Relaxed structures from a DFT study of Si(nPr)(OMe)3 adsorbed on TiN(111), with a full layer of O in the places of the next N

They can include metastable forms and reference structures, such as a clean host or a free molecule. Learned potentials proposed many of the starting structures, and made any amorphous part.

A slab (C6H16N57O41SiTi76), relaxed in rev-vdW-DF2 with the first 76 atoms held:
197
Lattice="13.0385 0 0 -6.5193 11.2917 0 0 0 33.0462" pbc="T T F"
O 1.715 0.198 5.007
O 6.863 0.792 5.007
O 12.009 1.387 5.007
O 4.118 1.981 5.007
O 9.264 2.576 5.007
O 1.373 3.169 5.007
O 6.519 3.764 5.007
O -1.373 4.358 5.007
O 3.774 4.953 5.007
O 8.921 5.547 5.007
O 1.029 6.142 5.007
O 6.177 6.735 5.007
O -1.715 7.329 5.007
O 3.431 7.924 5.007
O -4.46 8.518 5.007
O 0.686 9.113 5.007
O 5.833 9.707 5.007
O -2.059 10.301 5.007
O 3.088 10.895 5.007
Ti 3.431 0.397 5.958
Ti 8.578 0.99 5.958
Ti 0.686 1.585 5.958
Ti 5.833 2.179 5.958
Ti 10.979 2.773 5.958
Ti 3.088 3.368 5.958
Ti 8.234 3.962 5.958
Ti 0.344 4.556 5.958
Ti 5.49 5.15 5.958
Ti -2.401 5.745 5.958
Ti 2.745 6.339 5.958
Ti 7.892 6.934 5.958
Ti 0 7.527 5.958
Ti 5.147 8.122 5.958
Ti -2.745 8.716 5.958
Ti 2.401 9.311 5.958
Ti -5.49 9.905 5.958
Ti -0.344 10.5 5.958
Ti 4.804 11.094 5.958
N 0 0 7.18
N 5.147 0.595 7.18
N 10.293 1.189 7.18
N 2.401 1.782 7.18
N 7.549 2.377 7.18
N -0.344 2.971 7.18
N 4.804 3.566 7.18
N 9.951 4.16 7.18
N 2.059 4.755 7.18
N 7.205 5.348 7.18
N -0.686 5.943 7.18
N 4.46 6.537 7.18
N -3.431 7.132 7.18
N 1.715 7.726 7.18
N 6.863 8.321 7.18
N -1.029 8.915 7.18
N 4.118 9.508 7.18
N -3.774 10.103 7.18
N 1.373 10.697 7.18
Ti 1.715 0.198 8.401
Ti 6.863 0.792 8.401
Ti 12.009 1.387 8.401
Ti 4.118 1.981 8.401
Ti 9.264 2.576 8.401
Ti 1.373 3.169 8.401
Ti 6.519 3.764 8.401
Ti -1.373 4.358 8.401
Ti 3.774 4.953 8.401
Ti 8.921 5.547 8.401
Ti 1.029 6.142 8.401
Ti 6.177 6.735 8.401
Ti -1.715 7.329 8.401
Ti 3.431 7.924 8.401
Ti -4.46 8.518 8.401
Ti 0.686 9.113 8.401
Ti 5.833 9.707 8.401
Ti -2.059 10.301 8.401
Ti 3.088 10.895 8.401
N 3.423 0.399 9.623
N 8.559 0.988 9.611
N 0.686 1.584 9.62
N 5.831 2.18 9.621
N 10.987 2.773 9.623
N 3.084 3.36 9.624
N 8.238 3.961 9.624
N 0.344 4.547 9.621
N 5.486 5.146 9.625
N -2.402 5.743 9.62
N 2.753 6.357 9.61
N 7.89 6.938 9.625
N -0.001 7.522 9.624
N 5.148 8.123 9.621
N -2.733 8.701 9.611
N 2.408 9.312 9.625
N -5.493 9.911 9.625
N -0.347 10.504 9.626
N 4.812 11.099 9.621
Ti 5.119 0.603 10.84
Ti 10.253 1.185 10.795
Ti 7.54 2.376 10.836
Ti 4.789 3.554 10.848
Ti 9.962 4.156 10.843
Ti 2.075 4.791 10.795
Ti 7.204 5.348 10.817
Ti -0.68 5.918 10.833
Ti 4.465 6.546 10.835
Ti -3.425 7.124 10.835
Ti 1.712 7.731 10.833
Ti 6.859 8.335 10.847
Ti -1.022 8.914 10.833
Ti 4.139 9.527 10.838
Ti -3.749 10.066 10.796
Ti 1.37 10.692 10.832
Ti 0.016 0.037 10.883
Ti 2.362 1.776 10.883
Ti -0.318 2.939 10.883
N 1.75 0.151 12.023
N 11.958 1.381 12.022
N 1.393 3.216 12.024
N 6.853 0.791 12.077
N 4.118 1.978 12.071
N 9.261 2.566 12.066
N 6.515 3.763 12.078
N -1.373 4.359 12.065
N 3.768 4.957 12.068
N 8.919 5.544 12.075
N 1.038 6.142 12.067
N 6.177 6.735 12.078
N -1.712 7.324 12.076
N 3.436 7.93 12.077
N -4.451 8.521 12.071
N 0.687 9.113 12.08
N 5.835 9.705 12.069
N -2.064 10.292 12.072
N 3.083 10.903 12.069
Ti 3.392 0.395 13.238
Ti 10.996 2.74 13.221
Ti 3.044 3.354 13.223
Ti 0.368 4.532 13.222
Ti -5.477 9.942 13.236
Ti 4.829 11.131 13.22
Ti 8.614 0.995 13.337
Ti 8.244 3.963 13.313
Ti 5.489 5.139 13.315
Ti -2.381 5.72 13.338
Ti 2.74 6.306 13.335
Ti 7.885 6.935 13.315
Ti -0.005 7.519 13.318
Ti 5.159 8.148 13.349
Ti 2.416 9.304 13.319
Ti -0.339 10.507 13.32
Ti 5.803 2.173 13.355
Ti -2.769 8.741 13.351
O 5.141 0.591 14.257
O 10.303 1.192 14.274
O 7.543 2.371 14.257
O 4.795 3.564 14.261
O 9.953 4.156 14.252
O 2.051 4.747 14.268
O 7.205 5.347 14.262
O -0.684 5.935 14.259
O 4.458 6.542 14.259
O -3.424 7.126 14.258
O 1.719 7.722 14.259
O 6.865 8.324 14.255
O -1.033 8.911 14.258
O 4.122 9.516 14.261
O -3.78 10.108 14.273
O 1.376 10.701 14.261
O 0.02 0.024 14.37
O 2.377 1.771 14.387
O -0.334 2.954 14.378
Ti 0.671 1.605 15.028
H 3.335 3.151 16.453
H 5.193 10.565 16.451
H -0.907 4.609 16.575
H 10.602 0.657 16.687
H 10.844 3.418 16.658
H 2.208 4.509 16.748
O -0.396 1.08 16.848
O 1.38 2.595 16.846
H -3.12 5.718 16.795
C 11.52 0.175 17.044
C 2.496 3.5 17.066
C -1.66 4.176 17.254
C -2.642 5.265 17.675
Si 0.208 2.174 17.97
H 2.767 3.48 18.131
H 4.929 11.213 18.112
H -2.13 6.065 18.232
H 9.603 4.856 18.32
H 2.644 0.615 18.539
C -0.964 3.508 18.458
H -5.209 10.74 18.797
H -1.711 3.074 19.148
H -0.414 4.258 19.056
C 1.794 0.355 19.188
O 0.85 1.439 19.27
H 2.16 0.161 20.203

A slab (C6H16N57O41SiTi76), relaxed in vdW-DF2 with the first 76 atoms held:
197
Lattice="13.3432 0 0 -6.6716 11.5556 0 0 0 33.8184" pbc="T T F"
O 1.756 0.203 5.124
O 7.023 0.811 5.124
O 12.289 1.419 5.124
O 4.214 2.027 5.124
O 9.48 2.636 5.124
O 1.405 3.243 5.124
O 6.671 3.852 5.124
O -1.405 4.46 5.124
O 3.862 5.069 5.124
O 9.13 5.676 5.124
O 1.054 6.285 5.124
O 6.321 6.893 5.124
O -1.756 7.5 5.124
O 3.511 8.109 5.124
O -4.564 8.717 5.124
O 0.702 9.326 5.124
O 5.97 9.933 5.124
O -2.107 10.542 5.124
O 3.16 11.15 5.124
Ti 3.511 0.406 6.098
Ti 8.778 1.014 6.098
Ti 0.702 1.622 6.098
Ti 5.97 2.23 6.098
Ti 11.236 2.838 6.098
Ti 3.16 3.446 6.098
Ti 8.427 4.055 6.098
Ti 0.351 4.663 6.098
Ti 5.618 5.271 6.098
Ti -2.457 5.879 6.098
Ti 2.809 6.487 6.098
Ti 8.076 7.096 6.098
Ti 0 7.703 6.098
Ti 5.267 8.312 6.098
Ti -2.809 8.92 6.098
Ti 2.458 9.529 6.098
Ti -5.618 10.136 6.098
Ti -0.352 10.745 6.098
Ti 4.916 11.353 6.098
N 0 0 7.348
N 5.268 0.609 7.348
N 10.534 1.216 7.348
N 2.458 1.824 7.348
N 7.725 2.433 7.348
N -0.352 3.041 7.348
N 4.916 3.649 7.348
N 10.183 4.257 7.348
N 2.107 4.866 7.348
N 7.373 5.473 7.348
N -0.702 6.082 7.348
N 4.564 6.69 7.348
N -3.511 7.299 7.348
N 1.756 7.906 7.348
N 7.023 8.515 7.348
N -1.054 9.123 7.348
N 4.214 9.73 7.348
N -3.862 10.339 7.348
N 1.405 10.947 7.348
Ti 1.756 0.203 8.597
Ti 7.023 0.811 8.597
Ti 12.289 1.419 8.597
Ti 4.214 2.027 8.597
Ti 9.48 2.636 8.597
Ti 1.405 3.243 8.597
Ti 6.671 3.852 8.597
Ti -1.405 4.46 8.597
Ti 3.862 5.069 8.597
Ti 9.13 5.676 8.597
Ti 1.054 6.285 8.597
Ti 6.321 6.893 8.597
Ti -1.756 7.5 8.597
Ti 3.511 8.109 8.597
Ti -4.564 8.717 8.597
Ti 0.702 9.326 8.597
Ti 5.97 9.933 8.597
Ti -2.107 10.542 8.597
Ti 3.16 11.15 8.597
N 3.502 0.407 9.848
N 8.756 1.011 9.836
N 0.701 1.622 9.841
N 5.967 2.232 9.846
N 11.242 2.84 9.847
N 3.157 3.439 9.848
N 0.354 4.653 9.845
N -2.458 5.877 9.845
N 2.817 6.508 9.836
N 5.268 8.314 9.846
N -2.796 8.903 9.836
N -5.622 10.141 9.85
N 4.923 11.359 9.846
N 8.432 4.051 9.851
N 5.612 5.267 9.852
N 8.075 7.103 9.852
N -0.002 7.695 9.85
N 2.467 9.531 9.851
N -0.358 10.751 9.853
Ti 10.483 1.215 11.043
Ti 2.13 4.912 11.044
Ti -3.833 10.293 11.046
Ti 0.022 0.053 11.149
Ti 5.227 0.626 11.09
Ti 2.401 1.814 11.147
Ti 7.706 2.43 11.094
Ti 4.897 3.635 11.105
Ti 10.198 4.255 11.101
Ti 7.375 5.475 11.051
Ti -0.694 6.043 11.083
Ti 4.572 6.708 11.093
Ti -3.5 7.286 11.091
Ti 1.746 7.92 11.09
Ti 7.014 8.535 11.104
Ti -1.042 9.122 11.089
Ti 4.246 9.758 11.091
Ti 1.398 10.937 11.085
Ti -0.316 2.996 11.151
N 1.798 0.143 12.29
N 12.222 1.412 12.29
N 9.477 2.621 12.348
N 1.433 3.305 12.29
N -1.405 4.462 12.348
N 3.851 5.077 12.349
N 1.066 6.283 12.347
N -1.749 7.489 12.35
N 3.154 11.163 12.348
N 7.006 0.811 12.352
N 4.216 2.024 12.354
N 6.667 3.854 12.354
N 9.126 5.671 12.353
N 6.324 6.894 12.355
N 3.521 8.121 12.353
N -4.549 8.723 12.353
N 0.703 9.326 12.358
N 5.97 9.93 12.354
N -2.118 10.529 12.351
Ti 3.459 0.416 13.539
Ti 11.27 2.807 13.525
Ti 3.105 3.415 13.523
Ti 0.37 4.626 13.527
Ti -5.617 10.189 13.538
Ti 4.958 11.395 13.523
Ti 8.441 4.066 13.623
Ti 5.624 5.252 13.614
Ti 8.062 7.09 13.616
Ti -0.005 7.699 13.62
Ti 2.462 9.517 13.622
Ti -0.339 10.746 13.611
Ti 8.837 1.018 13.685
Ti 5.935 2.212 13.722
Ti -2.426 5.854 13.683
Ti 2.795 6.431 13.684
Ti 5.273 8.345 13.716
Ti -2.846 8.961 13.717
O 5.262 0.611 14.568
O 10.538 1.222 14.589
O 7.714 2.422 14.566
O 4.914 3.64 14.569
O 10.186 4.261 14.564
O 2.103 4.86 14.589
O 7.373 5.471 14.569
O -0.704 6.076 14.569
O 4.56 6.701 14.569
O -3.497 7.296 14.567
O 1.765 7.896 14.565
O 7.017 8.514 14.563
O -1.07 9.116 14.566
O 4.22 9.734 14.574
O -3.866 10.34 14.592
O 1.411 10.961 14.567
O 0.026 0.038 14.701
O 2.41 1.808 14.7
O -0.326 3.007 14.699
Ti 0.686 1.64 15.381
H 3.44 3.057 16.872
H 5.166 10.987 16.871
H -2 3.827 16.992
H -0.59 4.861 17.003
H 10.814 0.875 17.067
H 2.371 4.466 17.081
O -0.461 1.192 17.244
O 1.448 2.588 17.25
H -2.669 6.215 17.182
C 11.684 0.342 17.443
C 2.62 3.474 17.45
C -1.41 4.494 17.628
C -2.287 5.685 18.057
Si 0.223 2.254 18.367
H 11.589 0.119 18.505
H 2.866 3.49 18.511
H 10.2 5.348 18.649
H -1.714 6.395 18.66
C -0.839 3.703 18.842
H -5.373 11.136 18.924
H 2.669 0.596 19.442
H -1.657 3.335 19.474
H -0.247 4.367 19.484
C 1.644 0.299 19.669
O 0.779 1.48 19.697
H -5.07 11.407 20.659
